Relaxed point defects in BiAsSe3 (C2/m)

Each is one defect in a periodic cell, named by the atoms that it adds and removes. Nearby atoms may have rearranged, and its site needn't be the most stable one. Unless it was free, the lattice is the bulk crystal's, which may come from another functional.

One Se vacancy (As10Bi10Se29, charge +2), relaxed in r2SCAN+rVV10:
49
Lattice="-1.1213 0 10.0278 6.8669 -9.8172 -0.2352 6.8669 9.8172 -0.2352" pbc="T T T"
Se 12.197 -1.939 0.101
Se 12.199 1.948 0.1
Se 5.185 -3.913 0.457
Se 5.186 3.922 0.459
Se 4.749 0.002 0.566
Bi 9.439 -1.907 1.018
Bi 9.439 1.914 1.016
Bi 9.372 -5.85 1.061
Bi 2.072 0.006 1.08
Bi 9.371 5.858 1.065
Se 6.974 -1.838 2.727
Se 6.976 1.842 2.726
Se 6.938 -5.64 2.942
Se 6.937 5.644 2.941
Se 10.196 -3.89 3.166
Se 10.195 3.894 3.168
Se 10.231 0.003 3.31
Se 3.125 -1.916 3.428
Se 3.131 1.924 3.43
As 7.988 -3.695 4.097
As 7.981 0 4.141
As 7.988 3.696 4.097
As 8.059 -7.297 4.419
As 8.054 7.302 4.419
As 11.472 -1.954 5.161
As 11.475 1.974 5.162
As 4.659 -3.875 5.296
As 4.503 0.007 5.32
As 4.658 3.892 5.293
Se 9.329 -1.993 6.205
Se 9.329 1.999 6.202
Se 2.38 -3.939 6.328
Se 2.382 3.947 6.33
Se 12.565 0.005 6.407
Se 5.67 -1.956 6.529
Se 2.404 0.005 6.487
Se 5.67 1.962 6.524
Se 5.644 -5.73 6.646
Se 5.646 5.74 6.641
Bi 10.209 0.004 8.202
Bi 3.306 -1.951 8.52
Bi 3.307 1.956 8.521
Bi 3.363 -5.904 8.629
Bi 3.368 5.913 8.629
Se 7.494 0.002 9.163
Se 7.511 -3.86 9.252
Se 0.625 -2.08 9.281
Se 0.627 2.086 9.276
Se 7.507 3.866 9.253

One Se vacancy (As10Bi10Se29, charge -2), relaxed in r2SCAN+rVV10:
49
Lattice="-1.1213 0 10.0278 6.8669 -9.8172 -0.2352 6.8669 9.8172 -0.2352" pbc="T T T"
Se 5.35 -3.85 0.12
Se 12.118 1.952 0.075
Se 12.019 -1.932 0.268
Se 5.236 3.864 0.423
Se 4.533 -0.076 0.708
Bi 9.346 -1.959 1.043
Bi 9.473 1.99 1.012
Bi 9.417 -5.916 1.073
Bi 2.68 -3.927 1.217
Bi 1.643 0.087 1.563
Se 6.81 -5.644 2.559
Se 7.123 5.772 2.695
Se 7.025 1.938 2.902
Se 6.908 -1.931 2.966
Se 10.083 -3.943 3.206
Se 10.236 -0.056 3.151
Se 10.287 3.887 3.171
Se 2.896 1.848 3.42
As 7.386 -7.801 3.547
Se 3.525 -2.045 3.542
As 1.18 -2.011 3.965
As 7.853 -3.905 4.101
As 8.097 3.886 4.111
As 8.125 0.059 4.219
As 11.65 -2.031 5.144
As 4.569 -3.475 5.395
As 4.899 -7.881 5.458
As 4.665 3.874 5.507
As 4.617 0.169 5.563
Se 9.458 -2.029 6.13
Se 9.454 1.889 6.11
Se 2.445 -3.858 6.385
Se 12.704 -0.164 6.416
Se 2.38 0.107 6.386
Se 2.481 3.899 6.513
Se 5.817 5.778 6.621
Se 5.843 -6.148 6.759
Se 5.636 -1.701 6.817
Se 5.724 2.037 6.836
Bi 10.233 -0.032 8.236
Bi 3.465 -5.845 8.349
Bi 3.375 5.823 8.543
Bi 3.023 -1.811 8.57
Bi 3.136 1.861 8.679
Se 7.578 -3.939 9.128
Se 7.549 0.006 9.132
Se 7.564 3.954 9.234
Se 0.473 2.029 9.437
Se 0.392 -2.067 9.494

One Bi vacancy (As10Bi9Se30, charge -3), relaxed in r2SCAN+rVV10:
49
Lattice="-1.1213 0 10.0278 6.8669 -9.8172 -0.2352 6.8669 9.8172 -0.2352" pbc="T T T"
Se 11.968 -2.032 0.166
Se 5.329 0.005 0.239
Se 11.974 2.032 0.166
Se 5.123 -3.905 0.351
Se 5.115 3.914 0.359
Bi 9.252 -5.947 0.95
Bi 9.266 -1.997 1.025
Bi 9.281 2.003 1.021
Bi 9.261 5.95 0.951
Se 6.937 -5.965 2.919
Se 6.86 -1.982 2.877
Se 0.504 -0.01 2.854
Se 6.864 2.007 2.875
Se 6.94 5.959 2.913
Se 10.16 -3.904 3.148
Se 10.039 0.001 3.099
Se 10.164 3.901 3.151
Se 3.407 -1.954 3.477
Se 3.408 1.956 3.467
As 7.848 -0.005 4.044
As 8.039 -4.078 4.194
As 8.029 4.04 4.176
As 1.133 -1.868 4.373
As 1.136 1.845 4.369
As 4.459 -3.572 5.136
As 4.455 3.584 5.122
As 4.844 -7.835 5.526
As 4.647 0.007 5.482
As 4.839 7.834 5.526
Se 9.425 -1.915 6.144
Se 9.431 1.916 6.143
Se 2.38 -3.911 6.275
Se 2.388 0.005 6.349
Se 2.368 3.916 6.257
Se 12.712 -0.003 6.527
Se 5.61 -1.928 6.676
Se 5.602 1.95 6.672
Se 5.773 -6.056 6.822
Se 5.765 6.051 6.819
Bi 10.198 -0.001 8.307
Bi 3.328 -5.871 8.412
Bi 3.321 5.877 8.42
Bi 3.091 -1.866 8.679
Bi 3.087 1.87 8.686
Se 7.413 -3.948 9.127
Se 7.53 0.003 9.086
Se 7.42 3.952 9.127
Se 0.546 -1.769 9.698
Se 0.544 1.761 9.706

One Bi vacancy (As10Bi9Se30, charge -2, atomic moments summing to 0.6 μB), loosely relaxed in r2SCAN+rVV10:
49
Lattice="-1.1213 0 10.0278 6.8669 -9.8172 -0.2352 6.8669 9.8172 -0.2352" pbc="T T T"
Se 11.947 2.02 0.146
Se 11.903 -1.99 0.181
Se 5.161 -3.917 0.284
Se 5.119 -0.077 0.322
Se 5.117 3.879 0.339
Bi 9.259 -5.953 0.967
Bi 9.215 -1.999 1.038
Bi 9.263 1.991 1.016
Bi 9.311 5.94 0.965
Se 0.597 -0.013 2.796
Se 6.956 -5.972 2.913
Se 6.873 1.997 2.893
Se 6.968 5.959 2.868
Se 6.859 -2.003 2.952
Se 10.169 -3.89 3.112
Se 10.068 -0.013 3.067
Se 10.158 3.926 3.098
Se 3.429 -1.962 3.499
Se 3.462 1.954 3.478
As 7.911 0.003 4.08
As 8.017 4.008 4.143
As 8.06 -4.039 4.18
As 1.143 1.834 4.333
As 1.144 -1.902 4.37
As 4.481 -3.591 5.14
As 4.465 3.489 5.172
As 11.766 -1.862 5.366
As 4.821 -7.774 5.488
As 4.665 -0.035 5.508
Se 9.452 -1.928 6.116
Se 9.397 1.934 6.066
Se 2.392 -3.92 6.255
Se 2.393 -0.009 6.338
Se 2.404 3.91 6.298
Se 12.69 0.13 6.523
Se 5.627 -1.956 6.725
Se 5.611 1.878 6.729
Se 5.751 -6.037 6.844
Se 5.961 6.382 7.088
Bi 10.114 0.007 8.295
Bi 3.311 -5.885 8.4
Bi 3.315 5.874 8.464
Bi 3.139 -1.901 8.582
Bi 3.024 1.831 8.699
Se 7.443 -3.975 9.105
Se 7.451 0.014 9.081
Se 7.39 3.991 9.18
Se 0.422 -1.918 9.443
Se 0.483 1.765 9.71

One As vacancy (As9Bi10Se30, charge -3), relaxed in r2SCAN+rVV10:
49
Lattice="-1.1213 0 10.0278 6.8669 -9.8172 -0.2352 6.8669 9.8172 -0.2352" pbc="T T T"
Se 12.11 -1.963 0.057
Se 12.111 1.966 0.059
Se 5.235 -3.949 0.308
Se 5.231 3.945 0.309
Se 5.22 -0.007 0.372
Bi 9.433 -5.882 1.009
Bi 9.432 5.89 1.016
Bi 9.367 -1.977 1.177
Bi 9.372 1.975 1.167
Bi 2.572 0.002 1.306
Se 6.902 -2.212 2.704
Se 6.908 2.195 2.702
Se 6.924 -6.036 2.77
Se 6.921 6.026 2.762
Se 0.065 -0.002 3.072
Se 10.108 -3.997 3.253
Se 10.105 3.993 3.257
Se 3.319 -1.96 3.408
Se 3.327 1.953 3.406
Se 9.903 0.011 3.594
As 7.79 -3.958 4.004
As 7.785 3.945 4.001
As 1.112 -1.948 4.329
As 1.123 1.937 4.33
As 11.184 -1.683 4.939
As 11.199 1.776 4.981
As 4.786 -3.955 5.528
As 4.765 -0.008 5.455
As 4.813 3.949 5.541
Se 9.181 -1.964 6.2
Se 9.167 1.971 6.201
Se 12.402 0.025 6.331
Se 2.523 -3.895 6.368
Se 2.538 -0.005 6.355
Se 2.54 3.886 6.366
Se 5.719 -5.782 6.773
Se 5.755 -1.912 6.783
Se 5.76 1.877 6.783
Se 5.751 5.734 6.802
Bi 10.082 -0.002 8.316
Bi 3.312 -5.945 8.421
Bi 3.332 5.944 8.409
Bi 3.296 -1.987 8.489
Bi 3.3 1.98 8.489
Se 7.474 -3.854 9.297
Se 7.463 3.852 9.307
Se 0.607 -1.959 9.424
Se 7.422 -0.005 9.354
Se 0.611 1.952 9.418

One As vacancy (As9Bi10Se30, charge -2, atomic moments summing to 0.6 μB), loosely relaxed in r2SCAN+rVV10:
49
Lattice="-1.1213 0 10.0278 6.8669 -9.8172 -0.2352 6.8669 9.8172 -0.2352" pbc="T T T"
Se 12.121 1.998 0.05
Se 12.104 -1.95 0.078
Se 5.247 3.943 0.324
Se 5.309 -3.932 0.36
Se 5.229 -0.002 0.385
Bi 9.474 -5.872 0.999
Bi 9.405 -1.966 1.11
Bi 9.361 1.989 1.148
Bi 9.441 5.902 1.056
Bi 2.575 0.012 1.303
Se 6.739 -2.456 2.475
Se 6.933 2.161 2.733
Se 6.926 6.012 2.716
Se 6.89 -6.097 2.768
Se 0.061 -0.001 3.056
Se 10.073 -3.952 3.254
Se 10.106 3.978 3.274
Se 3.276 -1.949 3.431
Se 3.31 1.959 3.413
Se 9.94 0.059 3.62
As 7.747 -4.06 3.94
As 7.781 3.942 4.005
As 1.057 -1.961 4.331
As 1.112 1.904 4.359
As 11.175 -1.649 4.948
As 11.217 1.78 4.973
As 4.768 -3.949 5.537
As 4.766 0.002 5.468
As 4.837 3.933 5.547
Se 9.187 -1.947 6.228
Se 9.197 2.026 6.247
Se 12.406 0.039 6.33
Se 2.513 -3.888 6.374
Se 2.533 -0.02 6.374
Se 2.552 3.897 6.368
Se 5.714 -5.754 6.802
Se 5.755 -1.903 6.776
Se 5.763 1.877 6.796
Se 5.784 5.716 6.79
Bi 10.092 0.007 8.311
Bi 3.315 -5.916 8.429
Bi 3.369 5.927 8.385
Bi 3.299 -1.967 8.494
Bi 3.292 1.99 8.489
Se 7.513 -3.836 9.29
Se 7.411 0.014 9.331
Se 7.456 3.878 9.339
Se 0.616 -1.961 9.449
Se 0.611 1.977 9.436

One interstitial Se atom (As10Bi10Se31, charge -2), relaxed in r2SCAN+rVV10:
51
Lattice="-1.1213 0 10.0278 6.8669 -9.8172 -0.2352 6.8669 9.8172 -0.2352" pbc="T T T"
Se 12.18 -2.02 -0.009
Se 5.204 -3.919 0.188
Se 5.244 3.784 0.235
Se 11.8 2.048 0.337
Bi 9.493 -1.967 1.17
Bi 8.995 1.901 1.189
Bi 2.585 -3.913 1.323
Bi 2.991 0.034 1.273
Bi 2.654 3.987 1.282
Se 6.901 -2.265 2.535
Se 0.411 0.12 2.462
Se 6.436 1.712 2.614
Se 6.962 -5.843 2.745
Se 6.998 5.91 2.771
Se 10.144 3.839 3.117
Se 10.251 -3.935 3.242
Se 3.534 -1.988 3.232
Se 9.574 0.024 3.37
Se 3.265 1.98 3.473
Se 12.26 -1.139 3.909
As 7.238 -0.115 3.896
As 8.022 -3.981 4.057
As 0.987 -1.73 4.076
As 0.999 1.942 4.165
As 8.074 4.265 4.243
As 4.579 -3.978 5.201
As 4.436 -0.157 5.292
As 11.477 2.023 5.353
As 4.713 3.745 5.391
Se 2.271 -3.993 6.112
Se 9.642 -1.867 6.209
Se 9.21 1.964 6.177
Se 2.211 -0.075 6.279
Se 2.416 3.9 6.253
As 5.186 8.088 6.396
Se 5.529 -2.1 6.548
Se 5.592 -5.752 6.646
Se 5.57 1.708 6.627
Se 5.82 5.342 6.764
Se 5.737 -9.136 7.244
Bi 3.158 1.959 8.34
Bi 9.959 3.821 8.339
Bi 3.112 -2.043 8.367
Bi 10.037 0.062 8.442
Bi 3.298 5.879 8.393
Se 7.511 -3.902 9.225
Se 7.394 -0.119 9.286
Se 7.34 3.936 9.265
Se 0.571 -1.842 9.597
Se 0.597 1.99 9.626
Se 4.361 -0.142 9.79

One interstitial Se atom (As10Bi10Se31, charge -1, atomic moments summing to 0.7 μB), relaxed in r2SCAN+rVV10:
51
Lattice="-1.1213 0 10.0278 6.8669 -9.8172 -0.2352 6.8669 9.8172 -0.2352" pbc="T T T"
Se 12.198 -2.026 0.017
Se 5.21 -3.926 0.204
Se 11.884 2.039 0.248
Se 5.174 3.823 0.24
Bi 9.42 -5.833 1.013
Bi 9.503 -1.95 1.195
Bi 9.059 1.889 1.207
Bi 2.59 -3.93 1.327
Bi 2.98 0.034 1.253
Se 6.852 -2.248 2.466
Se 0.418 0.149 2.494
Se 6.477 1.796 2.549
Se 6.908 -5.87 2.767
Se 7.011 5.894 2.801
Se 10.193 3.837 3.15
Se 10.197 -3.969 3.197
Se 3.498 -1.972 3.255
Se 9.516 0.006 3.429
Se 3.306 2.016 3.453
Se 12.207 -1.171 3.796
As 7.166 -0.09 3.836
As 7.963 -3.958 4.003
As 0.995 -1.734 4.083
As 1.05 1.961 4.199
As 8.117 4.246 4.255
As 4.615 -3.999 5.232
As 4.432 -0.134 5.276
As 11.558 2 5.404
As 4.739 3.79 5.436
Se 2.311 -3.986 6.122
Se 9.562 -1.885 6.163
Se 9.289 1.94 6.195
Se 2.227 -0.063 6.288
Se 2.438 3.934 6.254
As 5.061 8.033 6.259
Se 5.541 -2.086 6.541
Se 5.596 1.751 6.614
Se 5.627 -5.769 6.727
Se 5.833 5.362 6.933
Se 5.79 -9.32 7.241
Bi 3.151 1.97 8.311
Bi 9.948 3.837 8.313
Bi 3.159 -2.036 8.385
Bi 10.053 0.044 8.447
Bi 3.249 5.9 8.446
Se 7.461 -3.85 9.252
Se 7.405 -0.096 9.295
Se 7.316 3.904 9.3
Se 0.578 1.947 9.548
Se 0.587 -1.874 9.602
Se 4.378 -0.101 9.801

One interstitial Bi atom (As10Bi11Se30, charge +5), loosely relaxed in r2SCAN+rVV10:
51
Lattice="-1.1213 0 10.0278 6.8669 -9.8172 -0.2352 6.8669 9.8172 -0.2352" pbc="T T T"
Bi 6.868 -1.986 -0.217
Se 12.129 2.049 0.094
Se 5.732 7.865 0.09
Se 4.801 -3.836 0.231
Se 4.817 -0.11 0.219
Se 5.258 3.841 0.333
Bi 9.456 2.002 1.05
Bi 9.069 5.816 1.18
Bi 2.587 3.885 1.266
Bi 9.949 -1.967 1.443
Bi 2.219 0.064 1.416
Se 7.44 -1.982 2.619
Se 6.99 -5.868 2.837
Se 6.991 1.923 2.843
Se 6.776 5.847 2.914
Se -0.082 0.052 3.148
Se 10.336 -4.055 3.332
Se 3.172 -1.968 3.325
Se 10.342 0.119 3.335
Se 10.152 3.975 3.262
Se 3.295 1.918 3.519
As 7.859 3.91 4.149
As 8.115 -4.15 4.24
As 8.134 0.243 4.275
As 1.049 -1.972 4.395
As 0.984 1.974 4.397
As 11.557 -1.952 5.158
As 11.621 1.998 5.156
As 4.512 -4.113 5.338
As 4.476 0.232 5.279
As 4.762 3.914 5.4
Se 9.309 1.931 6.032
Se 2.279 -4.047 6.22
Se 9.435 -1.965 6.226
Se 2.273 0.119 6.23
Se 2.46 3.966 6.283
Se 12.683 0.064 6.404
Se 5.832 5.843 6.64
Se 5.62 -5.854 6.731
Se 5.629 1.921 6.699
Se 5.176 -1.984 6.939
Bi 2.665 -1.965 8.118
Bi 10.387 0.07 8.139
Bi 10.02 3.888 8.291
Bi 3.536 5.822 8.367
Bi 3.172 2.001 8.513
Se 7.348 3.827 9.231
Se 7.807 -3.834 9.333
Se 7.792 -0.113 9.343
Se 0.501 2.047 9.447
Se 6.88 7.858 9.453

One interstitial Bi atom (As10Bi11Se30, charge +3), loosely relaxed in r2SCAN+rVV10:
51
Lattice="-1.1213 0 10.0278 6.8669 -9.8172 -0.2352 6.8669 9.8172 -0.2352" pbc="T T T"
Se 11.88 2.039 0.02
Se 12.083 -1.849 0.132
Se 4.996 -3.929 0.247
Bi 7.014 -5.847 0.312
Se 5.571 3.931 0.337
Se 5.192 -0.062 0.354
Bi 9.412 -1.95 1.013
Bi 9.204 1.975 1.14
Bi 9.189 5.929 1.13
Bi 2.524 0.023 1.253
Bi 3.108 3.931 1.422
Se 6.924 -2.039 2.846
Se 6.853 1.924 2.849
Se 6.842 5.943 2.856
Se 0.036 0.101 3.09
Se 6.726 -5.867 3.24
Se 10.127 0.004 3.225
Se 10.088 3.952 3.204
Se 10.185 -3.906 3.299
Se 3.248 -1.939 3.421
Se 3.31 1.957 3.491
As 7.895 -0.043 4.104
As 7.907 3.938 4.13
As 7.947 -3.858 4.232
As 1.038 -1.91 4.331
As 1.093 1.896 4.456
As 11.603 -1.812 5.169
As 11.453 2.015 5.233
As 4.798 -0.052 5.428
As 4.644 4.034 5.351
As 4.603 -3.909 5.482
Se 9.211 1.945 6.093
Se 9.404 -1.987 6.152
Se 2.348 -3.865 6.316
Se 2.551 0.069 6.344
Se 12.53 0.104 6.525
Se 2.55 3.972 6.488
Se 5.833 1.918 6.586
Se 5.826 5.968 6.562
Se 5.674 -2.007 6.785
Se 5.5 -5.857 6.894
Bi 9.689 3.953 8.117
Bi 10.033 -0.037 8.218
Bi 3.152 -1.873 8.44
Bi 3.553 1.97 8.422
Bi 3.568 5.933 8.461
Se 7.753 -3.929 9.098
Se 7.372 -0.014 9.274
Se 7.174 3.93 9.319
Se 0.864 2.027 9.357
Se 0.494 -1.922 9.482

One interstitial As atom (As11Bi10Se30, charge +5), relaxed in r2SCAN+rVV10:
51
Lattice="-1.1213 0 10.0278 6.8669 -9.8172 -0.2352 6.8669 9.8172 -0.2352" pbc="T T T"
As 6.965 -5.877 0.011
Se 11.882 2.125 0.028
Se 5.746 3.955 0.021
Se 12.076 -1.93 0.137
Se 5.016 -4.037 0.257
Se 5.21 0.019 0.369
Bi 9.37 -1.917 1.045
Bi 9.199 1.948 1.195
Bi 9.203 5.947 1.194
Bi 2.508 -0.002 1.293
Bi 3.046 3.951 1.647
Se 7.365 -5.865 2.397
Se 6.848 2.012 2.845
Se 6.847 5.886 2.844
Se 6.959 -1.889 2.906
Se 0.095 -0.03 3.142
Se 10.146 0.062 3.225
Se 10.101 3.949 3.209
Se 10.312 -3.774 3.312
Se 3.281 -1.985 3.468
Se 3.441 1.864 3.557
As 7.885 0.1 4.138
As 7.936 3.947 4.195
As 8.162 -3.491 4.352
As 1.016 -2.025 4.374
As 1.289 1.574 4.591
As 11.625 -1.865 5.152
As 11.417 1.927 5.179
As 4.547 -3.843 5.413
As 4.747 -0.055 5.389
As 4.625 3.946 5.382
Se 9.291 -1.889 6.02
Se 9.196 1.886 6.067
Se 2.327 -3.805 6.303
Se 2.415 -0.024 6.26
Se 2.492 3.955 6.419
Se 12.516 0.063 6.508
Se 5.644 -1.979 6.743
Se 5.716 1.912 6.655
Se 5.723 5.988 6.651
Se 5.262 -5.869 6.963
Bi 9.647 3.951 8.022
Bi 10.127 0.023 8.373
Bi 3.418 1.946 8.376
Bi 3.424 5.961 8.375
Bi 3.256 -1.937 8.609
Se 7.629 -4.082 9.348
Se 7.415 0.011 9.25
Se 6.912 3.949 9.44
Se 0.548 -1.923 9.494
Se 0.751 2.153 9.592

One interstitial As atom (As11Bi10Se30, charge +3), relaxed in r2SCAN+rVV10:
51
Lattice="-1.1213 0 10.0278 6.8669 -9.8172 -0.2352 6.8669 9.8172 -0.2352" pbc="T T T"
Se 12.022 -1.838 0.052
Se 11.919 1.975 0.196
Se 5.257 3.996 0.341
Se 4.911 -3.926 0.529
Se 5.012 -0.074 0.477
Bi 9.427 -5.856 0.86
Bi 9.303 -1.995 0.914
Bi 9.21 2.006 0.938
Bi 9.13 5.917 1.098
Bi 2.316 0.027 1.208
Se 6.995 -5.866 2.911
Se 6.937 -2.185 2.925
Se 6.934 1.714 2.957
Se 6.625 6.382 2.997
Se 10.223 -3.815 3.14
Se 10.068 3.921 3.058
Se 10.121 -0.002 3.202
Se 3.119 -1.918 3.318
Se -0.027 0.215 3.257
Se 3.295 1.819 3.288
As 8.034 -4.031 4.24
As 7.929 -0.265 4.206
As 8.11 3.441 4.316
As 1.131 2.052 4.43
As 1.033 -1.732 4.498
As 5.366 5.458 4.88
As 11.387 -1.284 5.008
As 4.762 2.908 5.089
As 4.721 -7.548 5.31
As 4.622 -3.929 5.417
As 4.828 -0.335 5.556
Se 9.291 2.063 5.964
Se 9.345 -1.866 6.121
Se 2.926 3.871 6.277
Se 2.42 -3.951 6.353
Se 2.591 -0.012 6.407
Se 12.438 0.421 6.465
Se 5.715 -5.786 6.685
Se 5.931 1.487 6.835
Se 5.706 -2.202 6.864
Se 6.027 6.624 6.861
Bi 10.028 0.065 8.316
Bi 3.54 5.937 8.393
Bi 3.116 -1.994 8.521
Bi 3.233 -5.826 8.588
Bi 3.409 1.915 8.561
Se 7.609 -3.927 9.013
Se 7.292 -0.047 9.148
Se 7.414 3.915 9.091
Se 0.691 2.045 9.254
Se 0.425 -1.913 9.355

Se in place of one Bi atom (As10Bi9Se31, charge +1), loosely relaxed in r2SCAN+rVV10:
50
Lattice="-1.1213 0 10.0278 6.8669 -9.8172 -0.2352 6.8669 9.8172 -0.2352" pbc="T T T"
Se 12.005 -1.944 0.05
Se 12.003 1.953 0.045
Se 5.246 -3.92 0.254
Se 5.249 3.927 0.255
Se 5.059 0.001 0.437
Bi 9.317 -1.986 1.03
Bi 9.316 1.99 1.03
Se 2.613 0.003 1.242
Bi 2.599 -3.911 1.37
Bi 2.602 3.916 1.371
Se 6.974 -5.91 2.774
Se 6.914 -1.992 2.849
Se 0.201 0.003 2.818
Se 6.975 5.914 2.779
Se 6.915 1.994 2.851
Se 10.157 0.002 3.121
Se 10.184 -3.927 3.223
Se 10.185 3.929 3.219
Se 3.352 -1.878 3.356
Se 3.352 1.882 3.358
As 7.952 -3.951 4.114
As 7.975 -0.001 4.092
As 7.957 3.95 4.115
As 1.135 -1.897 4.245
As 1.132 1.895 4.241
As 11.5 -1.961 5.18
As 11.499 1.971 5.178
As 4.662 -3.919 5.461
As 4.688 0.004 5.484
As 4.66 3.929 5.463
Se 9.283 -1.978 6.077
Se 9.282 1.983 6.076
Se 2.439 -3.882 6.347
Se 2.459 0.005 6.319
Se 2.44 3.889 6.355
Se 12.486 0.004 6.515
Se 5.693 -5.922 6.706
Se 5.695 5.928 6.706
Se 5.654 -1.969 6.811
Se 5.655 1.971 6.81
Bi 10.018 0.001 8.229
Bi 3.217 -5.883 8.473
Bi 3.216 -1.975 8.504
Bi 3.22 1.978 8.506
Bi 3.221 5.889 8.475
Se 7.426 -4.022 9.222
Se 7.423 4.023 9.222
Se 7.292 0 9.292
Se 0.561 -1.746 9.739
Se 0.562 1.752 9.737

Se in place of one As atom (As9Bi10Se31, charge +1), loosely relaxed in r2SCAN+rVV10:
50
Lattice="-1.1213 0 10.0278 6.8669 -9.8172 -0.2352 6.8669 9.8172 -0.2352" pbc="T T T"
Se 12.014 -1.969 0.092
Se 12.04 1.975 0.083
Se 5.157 0.005 0.297
Se 5.203 -3.896 0.351
Se 5.183 3.9 0.371
Bi 9.329 -1.98 0.994
Bi 9.363 1.974 1.001
Bi 9.373 -5.9 1.073
Bi 9.397 5.895 1.08
Bi 2.448 -0.005 1.252
Se 6.916 1.999 2.841
Se 6.949 -5.912 2.904
Se 6.915 -1.934 2.877
Se 6.955 5.894 2.87
Se 0.024 -0.017 3.052
Se 10.218 -3.924 3.162
Se 10.232 -0.009 3.186
Se 10.216 3.916 3.185
Se 3.301 -1.929 3.43
Se 3.295 1.928 3.42
Se 7.978 -0.011 3.911
As 8.109 -4.088 4.238
As 8.062 4.007 4.191
As 1.085 -1.954 4.355
As 1.084 1.909 4.357
As 11.548 -1.969 5.259
As 11.544 1.99 5.253
As 4.661 -3.89 5.402
As 4.6 0.006 5.411
As 4.67 3.919 5.387
Se 9.328 -1.992 6.15
Se 9.329 1.992 6.147
Se 2.432 -3.924 6.3
Se 2.42 3.93 6.279
Se 2.41 0.007 6.366
Se 12.558 -0.005 6.547
Se 5.705 -5.842 6.731
Se 5.652 -1.952 6.713
Se 5.641 1.992 6.704
Se 5.707 5.844 6.731
Bi 10.089 0.003 8.247
Bi 3.258 -5.868 8.5
Bi 3.217 -1.966 8.509
Bi 3.219 1.956 8.526
Bi 3.252 5.87 8.509
Se 7.417 -3.942 9.222
Se 7.396 0.005 9.202
Se 7.424 3.939 9.242
Se 0.528 -1.996 9.47
Se 0.528 1.98 9.458

Bi in place of one Se atom (As10Bi11Se29, charge -1), relaxed in r2SCAN+rVV10:
50
Lattice="-1.1213 0 10.0278 6.8669 -9.8172 -0.2352 6.8669 9.8172 -0.2352" pbc="T T T"
Se 12.071 -1.958 0.093
Se 12.07 1.962 0.096
Se 5.362 0.006 0.341
Se 5.228 -3.96 0.365
Se 5.229 3.969 0.362
Bi 9.398 -1.96 1.03
Bi 9.397 1.968 1.029
Bi 9.438 -5.874 1.068
Bi 9.436 5.881 1.063
Bi 2.444 0.004 1.326
Bi 13.383 0.005 2.176
Se 6.864 -5.753 2.755
Se 6.863 5.761 2.756
Se 6.901 -1.939 2.853
Se 6.898 1.946 2.853
Se 10.144 -3.888 3.214
Se 10.156 0.004 3.178
Se 10.142 3.894 3.215
Se 3.148 -2.016 3.561
Se 3.147 2.019 3.558
As 7.691 -7.685 3.986
As 7.692 7.69 3.988
As 7.932 -3.834 4.128
As 7.954 0.002 4.136
As 7.929 3.838 4.127
As 11.662 -1.999 5.249
As 11.659 2.01 5.248
As 4.567 -3.78 5.408
As 4.576 3.797 5.415
As 4.621 0.008 5.457
Se 9.388 -1.956 6.113
Se 9.388 1.964 6.117
Se 2.469 -3.89 6.47
Se 2.46 0.002 6.473
Se 12.649 0 6.466
Se 2.471 3.897 6.465
Se 5.722 -5.914 6.733
Se 5.722 -1.915 6.66
Se 5.722 1.924 6.667
Se 5.719 5.917 6.74
Bi 10.148 0.002 8.208
Bi 3.298 -5.839 8.43
Bi 3.288 5.845 8.432
Bi 3.353 -1.889 8.568
Bi 3.35 1.897 8.568
Se 7.471 -3.945 9.212
Se 7.487 0.002 9.174
Se 7.478 3.95 9.206
Se 0.658 -1.937 9.484
Se 0.653 1.941 9.488

As in place of one Se atom (As11Bi10Se29, charge -1), loosely relaxed in r2SCAN+rVV10:
50
Lattice="-1.1213 0 10.0278 6.8669 -9.8172 -0.2352 6.8669 9.8172 -0.2352" pbc="T T T"
Se 12.135 -1.969 0.015
Se 12.132 1.979 0.02
Se 5.147 -3.899 0.338
Se 5.147 3.906 0.339
Se 5.063 0.003 0.41
Bi 9.337 -5.876 1.025
Bi 9.453 -1.985 1.005
Bi 9.448 1.993 1.003
Bi 9.337 5.885 1.023
Bi 2.389 0.005 1.299
Se 7.013 -1.899 2.848
Se 7.009 1.904 2.848
Se 6.916 -5.844 2.858
Se 6.915 5.852 2.851
Se 10.184 -3.939 3.2
Se -0.023 0.004 3.186
Se 10.179 3.944 3.201
Se 3.245 -1.938 3.36
As 10.224 0.008 3.379
Se 3.248 1.942 3.359
As 7.963 -3.921 4.106
As 7.956 3.922 4.104
As 7.895 0 4.282
As 1.1 -1.985 4.385
As 1.104 1.984 4.386
As 11.307 -1.711 4.922
As 11.299 1.736 4.922
As 4.772 -3.883 5.52
As 4.707 0.003 5.463
As 4.776 3.887 5.522
Se 9.255 -1.962 6.137
Se 9.246 1.972 6.137
Se 2.486 -3.894 6.345
Se 2.444 0.002 6.323
Se 2.489 3.9 6.345
Se 12.476 0.012 6.37
Se 5.743 -5.617 6.823
Se 5.699 -1.856 6.802
Se 5.701 1.858 6.803
Se 5.746 5.618 6.826
Bi 10.148 0.004 8.227
Bi 3.365 -5.862 8.429
Bi 3.369 5.867 8.427
Bi 3.202 -1.948 8.517
Bi 3.2 1.952 8.518
Se 7.464 0.002 9.233
Se 7.447 -3.858 9.259
Se 7.439 3.866 9.259
Se 0.532 -1.985 9.415
Se 0.53 1.991 9.415
